Relaxed structures: Sc2FeAl4Si2

One point defect at a time was put into Sc2FeAl4Si2: Al vacancy; Sc vacancy; Ar interstitial. The perfect cell has 36 atoms. Its lattice was held, and the atoms relaxed.

Sc2FeAl4Si2 (I4/mmm), relaxed in r2SCAN+rVV10:
{"group": "I4/mmm", "cell": {"a": 3.976, "c": 18.728}, "sites": [["Al", "8g", 0, 0.5, 0.0693], ["Fe", "2a", 0, 0, 0], ["Sc", "4e", 0, 0, 0.185], ["Si", "4e", 0, 0, 0.332]]}

A neutral Al vacancy in Sc2FeAl4Si2 (I4/mmm), 36-atom cell, relaxed in r2SCAN:
35
Lattice="-7.9693 0 0 0 7.9693 0 1.9923 1.9923 -9.3769" pbc="T T T"
Fe 1.988 2.005 -9.374
Al -3.971 2.048 -8.063
Al -0.014 2.049 -8.059
Al -5.978 3.987 -8.059
Al -3.971 5.922 -8.059
Al -0.014 5.923 -8.057
Al -5.976 7.968 -8.068
Al -1.992 7.967 -8.076
Si -3.98 3.984 -6.246
Si -0.003 3.99 -6.242
Si -3.993 7.97 -6.247
Si 0.009 7.967 -6.244
Sc -5.976 2.033 -5.9
Sc -1.993 2.021 -5.937
Sc -5.977 5.937 -5.888
Sc -1.992 5.951 -5.925
Sc -3.982 3.992 -3.49
Sc -0.002 3.985 -3.481
Sc -3.992 7.96 -3.491
Sc 0.006 7.969 -3.482
Si -5.982 1.988 -3.156
Si -1.988 1.993 -3.174
Si -5.977 5.98 -3.124
Si -1.992 5.976 -3.141
Al -3.983 1.991 -1.301
Al -0.002 1.992 -1.312
Al -5.971 3.974 -1.292
Al -1.998 3.974 -1.299
Al -3.984 5.977 -1.256
Al -0.001 5.978 -1.288
Al -5.971 7.979 -1.293
Al -1.999 7.979 -1.297
Fe -3.981 0.043 -0.009
Fe -3.983 3.94 -0.011
Fe -0.001 3.973 -0.001

A neutral Al vacancy in Sc2FeAl4Si2 (I4/mmm), 36-atom cell, relaxed in PBEsol (doubtful: it relaxed to a cell whose proportions differ from the given one's by over 8%):
35
Lattice="-7.9042 0 0 0 7.9042 0 1.976 1.976 -9.3862" pbc="T T T"
Fe 1.973 1.99 -9.379
Fe 1.974 5.915 -9.381
Al -3.926 2.046 -8.059
Al -0.026 2.047 -8.054
Al -3.926 5.859 -8.055
Al -0.026 5.859 -8.051
Al -5.928 7.903 -8.062
Al -1.975 7.903 -8.078
Al -5.929 3.954 -8.047
Si -3.939 3.952 -6.232
Si -0.012 3.956 -6.228
Si -3.96 7.904 -6.239
Si 0.008 7.902 -6.237
Sc -5.927 2.011 -5.891
Sc -1.977 1.991 -5.918
Sc -5.928 5.894 -5.88
Sc -1.976 5.915 -5.906
Sc -3.951 3.959 -3.507
Sc -0.001 3.954 -3.502
Sc -3.957 7.895 -3.512
Sc 0.004 7.903 -3.506
Si -5.934 1.973 -3.176
Si -1.971 1.977 -3.191
Si -1.973 5.927 -3.162
Si -5.93 5.93 -3.148
Al -3.951 1.975 -1.316
Al -0.002 1.975 -1.323
Al -5.923 3.944 -1.305
Al -1.981 3.944 -1.313
Al -3.951 5.928 -1.268
Al -0.001 5.929 -1.3
Al -5.923 7.911 -1.309
Al -1.981 7.911 -1.312
Fe -3.949 0.045 -0.015
Fe -3.95 3.906 -0.016

A neutral Al vacancy in Sc2FeAl4Si2 (I4/mmm), 36-atom cell, relaxed in r2SCAN+rVV10:
35
Lattice="-7.9523 0 0 0 7.9523 0 1.9881 1.9881 -9.364" pbc="T T T"
Fe 1.984 2.001 -9.361
Al -3.962 2.045 -8.051
Al -5.964 7.951 -8.056
Al -1.987 7.95 -8.065
Al -0.015 2.047 -8.046
Al -5.965 3.978 -8.046
Al -3.961 5.908 -8.047
Al -0.015 5.908 -8.044
Si -3.97 3.976 -6.236
Si -0.005 3.981 -6.231
Si 0.009 7.95 -6.234
Si -3.985 7.953 -6.237
Sc -5.963 2.028 -5.89
Sc -1.989 2.015 -5.926
Sc -5.964 5.925 -5.878
Sc -1.988 5.94 -5.913
Sc -3.974 3.984 -3.488
Sc -0.002 3.977 -3.478
Sc -3.983 7.942 -3.489
Sc 0.006 7.952 -3.48
Si -5.97 1.984 -3.154
Si -1.984 1.989 -3.172
Si -5.964 5.967 -3.121
Si -1.988 5.964 -3.138
Al -3.974 1.987 -1.303
Al -0.002 1.987 -1.312
Al -5.958 3.966 -1.291
Al -1.994 3.966 -1.299
Al -3.975 5.964 -1.254
Al -0.001 5.965 -1.288
Al -5.958 7.962 -1.292
Al -1.995 7.961 -1.297
Fe -3.973 0.047 -0.008
Fe -3.974 3.928 -0.009
Fe -0.002 3.964 0

A neutral Sc vacancy in Sc2FeAl4Si2 (I4/mmm), 36-atom cell, relaxed in r2SCAN:
35
Lattice="-7.9693 0 0 0 7.9693 0 1.9923 1.9923 -9.3769" pbc="T T T"
Fe -2 2.003 -9.367
Fe -5.966 5.97 -9.367
Al -3.995 1.993 -8.058
Al 0.01 1.994 -8.07
Al -5.976 3.975 -8.058
Al -5.976 7.98 -8.07
Al -1.993 4.042 -8.001
Al -3.927 5.977 -8.001
Al -0.054 5.976 -8.019
Al -1.993 7.915 -8.019
Si 0.004 3.982 -6.26
Si -3.988 7.973 -6.26
Si 0.002 7.971 -6.274
Si -3.989 3.98 -6.248
Sc -5.979 1.99 -5.926
Sc -1.991 1.992 -5.927
Sc -5.977 5.978 -5.927
Sc -3.979 3.99 -3.467
Sc -0.008 3.991 -3.487
Sc -3.978 7.962 -3.487
Sc -0.007 7.962 -3.492
Si -1.992 1.992 -3.173
Si -5.977 5.977 -3.173
Si -5.978 1.991 -3.146
Si -1.992 5.977 -3.138
Al -3.977 1.981 -1.299
Al -0.008 1.998 -1.312
Al -5.988 3.993 -1.299
Al -1.981 4.001 -1.281
Al -3.968 5.988 -1.281
Al -0.016 5.973 -1.301
Al -5.972 7.961 -1.312
Al -1.996 7.953 -1.301
Fe -3.995 3.975 -0.057
Fe 0.008 0.008 -0.038

A neutral Sc vacancy in Sc2FeAl4Si2 (I4/mmm), 36-atom cell, relaxed in PBEsol (doubtful: it relaxed to a cell whose proportions differ from the given one's by over 8%):
35
Lattice="-7.9042 0 0 0 7.9042 0 1.976 1.976 -9.3862" pbc="T T T"
Fe -1.979 1.979 -9.378
Fe -5.925 5.925 -9.378
Al -3.961 1.977 -8.05
Al 0.009 1.977 -8.058
Al -5.927 3.943 -8.05
Al -5.927 7.913 -8.058
Al -1.977 4.001 -8.006
Al -3.903 5.927 -8.006
Al -0.048 5.928 -8.016
Al -1.977 7.856 -8.016
Si -3.948 3.956 -6.235
Si -0.005 3.956 -6.241
Si -3.948 7.9 -6.241
Si -0.005 7.899 -6.248
Sc -5.929 1.975 -5.905
Sc -1.975 1.975 -5.909
Sc -5.929 5.93 -5.909
Sc -3.955 3.949 -3.489
Sc 0.002 3.949 -3.503
Sc -3.955 7.906 -3.503
Sc 0.002 7.907 -3.507
Si -5.928 1.976 -3.161
Si -1.976 1.977 -3.191
Si -5.927 5.928 -3.191
Si -1.976 5.928 -3.211
Al -3.943 1.966 -1.307
Al -0.009 1.98 -1.317
Al -5.939 3.961 -1.307
Al -1.966 3.968 -1.311
Al -3.936 5.938 -1.311
Al -0.017 5.925 -1.32
Al -5.924 7.895 -1.317
Al -1.979 7.888 -1.32
Fe -3.955 3.949 -0.055
Fe 0.003 7.907 -0.031

A neutral Sc vacancy in Sc2FeAl4Si2 (I4/mmm), 36-atom cell, relaxed in r2SCAN+rVV10:
35
Lattice="-7.9523 0 0 0 7.9523 0 1.9881 1.9881 -9.364" pbc="T T T"
Fe -1.995 1.998 -9.355
Fe -5.954 5.958 -9.355
Al 0.01 1.989 -8.056
Al -5.963 7.962 -8.056
Al -3.986 1.989 -8.044
Al -5.963 3.967 -8.044
Al -1.988 4.033 -7.99
Al -3.919 5.964 -7.99
Al -0.054 5.963 -8.007
Al -1.989 7.898 -8.007
Si -0.001 7.952 -6.26
Si -3.978 3.974 -6.236
Si 0.001 3.976 -6.247
Si -3.977 7.954 -6.247
Sc -5.966 1.986 -5.914
Sc -1.987 1.988 -5.915
Sc -5.964 5.966 -5.915
Sc -3.972 3.981 -3.465
Sc -0.006 3.981 -3.484
Sc -3.971 7.946 -3.484
Sc -0.006 7.947 -3.489
Si -1.988 1.988 -3.169
Si -5.964 5.965 -3.169
Si -5.966 1.987 -3.143
Si -1.988 5.964 -3.149
Al -3.968 1.977 -1.298
Al -0.008 1.993 -1.31
Al -5.976 3.984 -1.298
Al -1.977 3.993 -1.284
Al -3.959 5.975 -1.284
Al -0.017 5.96 -1.302
Al -5.959 7.944 -1.31
Al -1.992 7.936 -1.302
Fe -3.985 3.967 -0.058
Fe 0.007 7.959 -0.037

A neutral Ar interstitial in Sc2FeAl4Si2 (I4/mmm), 36-atom cell, relaxed in r2SCAN:
{"group": "C2", "cell": {"a": 11.27, "b": 11.27, "c": 9.791, "beta": 106.72}, "sites": [["Al", "4c", 0.0892, 0.8762, 0.8586], ["Al", "4c", 0.09, 0.6244, 0.8619], ["Al", "4c", 0.0911, 0.1277, 0.8625], ["Al", "4c", 0.0915, 0.3758, 0.8636], ["Al", "4c", 0.1574, 0.1251, 0.1316], ["Al", "4c", 0.1578, 0.3766, 0.1387], ["Al", "4c", 0.1589, 0.6262, 0.1316], ["Al", "4c", 0.1601, 0.8752, 0.1338], ["Ar", "2b", 0, 0.874, 0.5], ["Fe", "2a", 0, 0.0004, 0], ["Fe", "2a", 0, 0.4988, 0], ["Fe", "4c", 0.2499, 0.7522, 0.9945], ["Sc", "4c", 0.0917, 0.5003, 0.3692], ["Sc", "4c", 0.1001, 0.0107, 0.3603], ["Sc", "4c", 0.157, 0.252, 0.6308], ["Sc", "4c", 0.1715, 0.7405, 0.6402], ["Si", "4c", 0.0812, 0.2526, 0.3347], ["Si", "4c", 0.0912, 0.7409, 0.3191], ["Si", "4c", 0.165, 0.4988, 0.6659], ["Si", "4c", 0.1796, 0.0117, 0.6791]]}

A neutral Ar interstitial in Sc2FeAl4Si2 (I4/mmm), 36-atom cell, relaxed in PBEsol (doubtful: it relaxed to a cell whose proportions differ from the given one's by over 8%):
{"group": "C2", "cell": {"a": 11.178, "b": 11.178, "c": 9.793, "beta": 106.58}, "sites": [["Al", "4c", 0.0886, 0.8761, 0.8558], ["Al", "4c", 0.0896, 0.6245, 0.8604], ["Al", "4c", 0.0907, 0.1276, 0.8614], ["Al", "4c", 0.0911, 0.3759, 0.8619], ["Al", "4c", 0.158, 0.1252, 0.1333], ["Al", "4c", 0.1584, 0.3765, 0.1406], ["Al", "4c", 0.159, 0.6262, 0.1329], ["Al", "4c", 0.1605, 0.8752, 0.136], ["Ar", "2b", 0, 0.8742, 0.5], ["Fe", "2a", 0, 0.4985, 0], ["Fe", "2a", 0, 0.9998, 0], ["Fe", "4c", 0.2496, 0.7526, 0.9948], ["Sc", "4c", 0.092, 0.5, 0.3721], ["Sc", "4c", 0.1021, 0.0119, 0.3653], ["Sc", "4c", 0.1558, 0.2522, 0.6279], ["Sc", "4c", 0.1711, 0.7394, 0.6351], ["Si", "4c", 0.0813, 0.2529, 0.3366], ["Si", "4c", 0.0918, 0.7412, 0.3225], ["Si", "4c", 0.1642, 0.4984, 0.6639], ["Si", "4c", 0.1784, 0.0115, 0.676]]}

A neutral Ar interstitial in Sc2FeAl4Si2 (I4/mmm), 36-atom cell, relaxed in r2SCAN+rVV10:
{"group": "C2", "cell": {"a": 11.246, "b": 11.246, "c": 9.777, "beta": 106.71}, "sites": [["Al", "4c", 0.0892, 0.8762, 0.8583], ["Al", "4c", 0.09, 0.6244, 0.8617], ["Al", "4c", 0.091, 0.1277, 0.8624], ["Al", "4c", 0.0915, 0.3758, 0.8633], ["Al", "4c", 0.1575, 0.1251, 0.1319], ["Al", "4c", 0.1578, 0.3766, 0.1389], ["Al", "4c", 0.1589, 0.6262, 0.1318], ["Al", "4c", 0.1602, 0.8752, 0.134], ["Ar", "2b", 0, 0.8741, 0.5], ["Fe", "2a", 0, 0.0004, 0], ["Fe", "2a", 0, 0.4988, 0], ["Fe", "4c", 0.2499, 0.7522, 0.9945], ["Sc", "4c", 0.0918, 0.5003, 0.3696], ["Sc", "4c", 0.1002, 0.0107, 0.361], ["Sc", "4c", 0.1569, 0.252, 0.6304], ["Sc", "4c", 0.1711, 0.7405, 0.6394], ["Si", "4c", 0.0812, 0.2526, 0.3349], ["Si", "4c", 0.0911, 0.741, 0.3195], ["Si", "4c", 0.1649, 0.4988, 0.6657], ["Si", "4c", 0.1794, 0.0116, 0.6788]]}
